Relaxed structures: P63/mmc V2GaC(0001) on R3m InGaZnO4(11-20)

14 cells of V2GaC(0001) on 2 of InGaZnO4(11-20), with [1-210] along [1-100]; the film is strained by −0.7% and −3.7% in the plane and +1.7% along its normal. The learned potential PET-MAD placed the film on the substrate, for up to three pairs of terminations. DFT then relaxed up to 6 Å on each side of the interface, with the rest of the substrate held and the rest of the film rigid, and the same atoms of each slab alone.

The strained slab of P63/mmc V2GaC(0001) alone (28 C, 28 Ga and 56 V atoms), relaxed in r2SCAN+rVV10:
112
Lattice="5.7329 0 0 -1.911 17.1474 0 0 0 24" pbc="T T F"
V 2.046 0.697 6.608
V 4.913 0.697 6.608
V 0.545 3.147 6.608
V 3.411 3.147 6.608
V 1.91 5.596 6.608
V 4.777 5.596 6.608
V 0.408 8.046 6.608
V 3.275 8.046 6.608
V -1.093 10.495 6.608
V 1.773 10.495 6.608
V 0.272 12.945 6.608
V 3.138 12.945 6.608
V -1.229 15.395 6.608
V 1.637 15.395 6.608
C 1.99 2.335 7.668
C 4.857 2.335 7.668
C 0.489 4.785 7.668
C 3.356 4.785 7.668
C 1.854 7.234 7.668
C 4.72 7.234 7.668
C 0.353 9.684 7.668
C 3.219 9.684 7.668
C -1.149 12.133 7.668
C 1.717 12.133 7.668
C 0.216 14.583 7.668
C 3.083 14.583 7.668
C -1.285 17.033 7.668
C 1.581 17.033 7.668
V 0.573 1.523 8.82
V 3.439 1.523 8.82
V 1.938 3.972 8.82
V 4.804 3.972 8.82
V 0.436 6.422 8.82
V 3.303 6.422 8.82
V 1.801 8.872 8.82
V 4.668 8.872 8.82
V 0.3 11.321 8.82
V 3.166 11.321 8.82
V -1.202 13.771 8.82
V 1.665 13.771 8.82
V 0.163 16.221 8.82
V 3.03 16.221 8.82
Ga 2.014 0.711 10.943
Ga 4.881 0.711 10.943
Ga 0.513 3.161 10.943
Ga 3.379 3.161 10.943
Ga 1.878 5.611 10.943
Ga 4.744 5.611 10.943
Ga 0.376 8.06 10.943
Ga 3.243 8.06 10.943
Ga -1.125 10.51 10.943
Ga 1.741 10.51 10.943
Ga 0.24 12.96 10.943
Ga 3.106 12.959 10.943
Ga -1.262 15.409 10.943
Ga 1.605 15.409 10.943
V 0.576 1.52 13.045
V 3.442 1.52 13.045
V 1.941 3.97 13.045
V 4.807 3.97 13.045
V 0.439 6.419 13.045
V 3.306 6.419 13.045
V 1.804 8.869 13.045
V 4.671 8.869 13.045
V 0.303 11.319 13.045
V 3.169 11.319 13.045
V -1.199 13.768 13.045
V 1.668 13.768 13.045
V 0.166 16.218 13.045
V 3.033 16.218 13.045
C 1.991 2.334 14.179
C 4.857 2.334 14.179
C 0.489 4.784 14.179
C 3.356 4.784 14.179
C 1.854 7.234 14.179
C 4.721 7.234 14.179
C 0.353 9.683 14.179
C 3.219 9.683 14.179
C -1.149 12.133 14.179
C 1.718 12.133 14.179
C 0.216 14.583 14.179
C 3.083 14.583 14.179
C -1.285 17.032 14.179
C 1.581 17.032 14.179
V 2.039 0.7 15.302
V 4.906 0.7 15.302
V 0.538 3.149 15.302
V 3.404 3.149 15.302
V 1.903 5.599 15.302
V 4.769 5.599 15.302
V 0.401 8.048 15.302
V 3.268 8.048 15.302
V -1.1 10.498 15.302
V 1.766 10.498 15.302
V 0.265 12.948 15.302
V 3.131 12.948 15.302
V -1.237 15.397 15.302
V 1.63 15.397 15.302
Ga 0.578 1.513 17.422
Ga 3.444 1.513 17.422
Ga 1.943 3.963 17.422
Ga 4.809 3.963 17.422
Ga 0.442 6.413 17.422
Ga 3.308 6.413 17.422
Ga 1.807 8.862 17.422
Ga 4.673 8.862 17.422
Ga 0.305 11.312 17.422
Ga 3.171 11.312 17.422
Ga -1.196 13.762 17.422
Ga 1.67 13.762 17.422
Ga 0.168 16.211 17.422
Ga 3.035 16.211 17.422
